Relaxed structures from a DFT study of the aqueous oxidation of the Si-C bond of SiF3-CH3 (a cluster model of a low-k organosilicate) by HO2⁻; 3 further explicit waters, multistep oxidation

They can include metastable forms and fragments. Learned potentials proposed many of the starting structures.

The reactants' complex (1 C, 3 F, 10 H, 5 O and 1 Si atoms, charge -1, singlet), relaxed in B3LYP-D4 in a continuum of water:
20
pbc="F F F"
F 1.353 0.028 -0.542
Si 1.931 -0.987 0.553
F 1.499 -2.447 0.071
F 3.516 -0.941 0.329
C 1.469 -0.59 2.262
O -1.226 1.752 -1.744
O 0.112 2.243 -2.09
O -1.513 -1.262 0.414
O -1.246 -0.77 -2.337
O -1.255 1.498 0.831
H 0.381 -0.672 2.396
H 1.972 -1.287 2.951
H 1.785 0.437 2.504
H 0.699 1.605 -1.647
H -1.46 -0.317 0.68
H -1.453 -1.215 -0.566
H -2.022 -0.935 -2.891
H -1.251 0.237 -2.157
H -2.033 1.968 1.164
H -1.258 1.653 -0.181

The products' complex (1 C, 3 F, 10 H, 5 O and 1 Si atoms, charge -1, singlet), relaxed in B3LYP-D4 in a continuum of water:
20
pbc="F F F"
F 1.16 -0.909 0.215
Si 1.721 -0.411 -1.316
F 2.346 -0.009 -2.862
F 3.249 -0.835 -0.856
C 0.23 1.822 2.311
O -0.355 1.816 1.013
O 0.733 -1.589 -2.005
O -1.771 -1.979 -1.007
O 1.229 1.154 -1.098
O -2.265 -0.118 0.935
H -0.514 2.079 3.084
H 0.677 0.844 2.558
H 1.025 2.583 2.323
H 0.704 1.341 -0.28
H -2.092 -0.791 0.227
H -1.789 -2.871 -0.628
H -1.065 1.127 0.983
H -0.854 -1.87 -1.364
H 0.778 -1.617 -2.972
H -3.147 0.232 0.741

An intermediate (1 C, 3 F, 10 H, 5 O and 1 Si atoms, charge -1, singlet), relaxed in B3LYP-D4 in a continuum of water:
20
pbc="F F F"
F 0.282 -3.209 1.184
Si 0.544 -1.654 0.686
F 1.529 -1.416 2.072
F -0.6 -2.008 -0.635
C 1.943 -1.3 -0.499
O -2.464 0.466 -0.617
O -2.227 -0.292 -1.823
O -0.487 -0.45 1.244
O 0.585 2.061 1.313
O -0.94 2.641 -0.883
H 2.469 -0.379 -0.198
H 2.682 -2.118 -0.447
H 1.617 -1.198 -1.543
H -1.595 -0.982 -1.499
H -0.367 2.606 -1.664
H -1.916 1.292 -0.768
H 0.227 1.144 1.411
H 0.303 2.533 2.111
H -1.252 -0.251 0.665
H -0.332 2.513 -0.109

An intermediate (1 C, 3 F, 10 H, 5 O and 1 Si atoms, charge -1, singlet), relaxed in B3LYP-D4 in a continuum of water:
20
pbc="F F F"
F -0.905 2.055 -1.158
Si 0.686 1.392 -1.107
F 2.313 0.941 -0.905
F 1.204 2.722 -1.95
C 0.186 -0.136 -2.055
O 0.433 1.508 0.608
O 1.443 1.062 1.537
O -1.361 -2.005 1.022
O 1.33 -1.582 1.085
O -1.908 0.592 1.65
H -0.16 0.146 -3.064
H 1 -0.867 -2.157
H -0.664 -0.625 -1.553
H 1.441 0.072 1.399
H -1.651 -1.09 1.271
H -1.672 -2.576 1.74
H 1.669 -1.768 0.196
H 0.363 -1.8 1.042
H -1.099 0.996 1.248
H -2.649 0.966 1.15
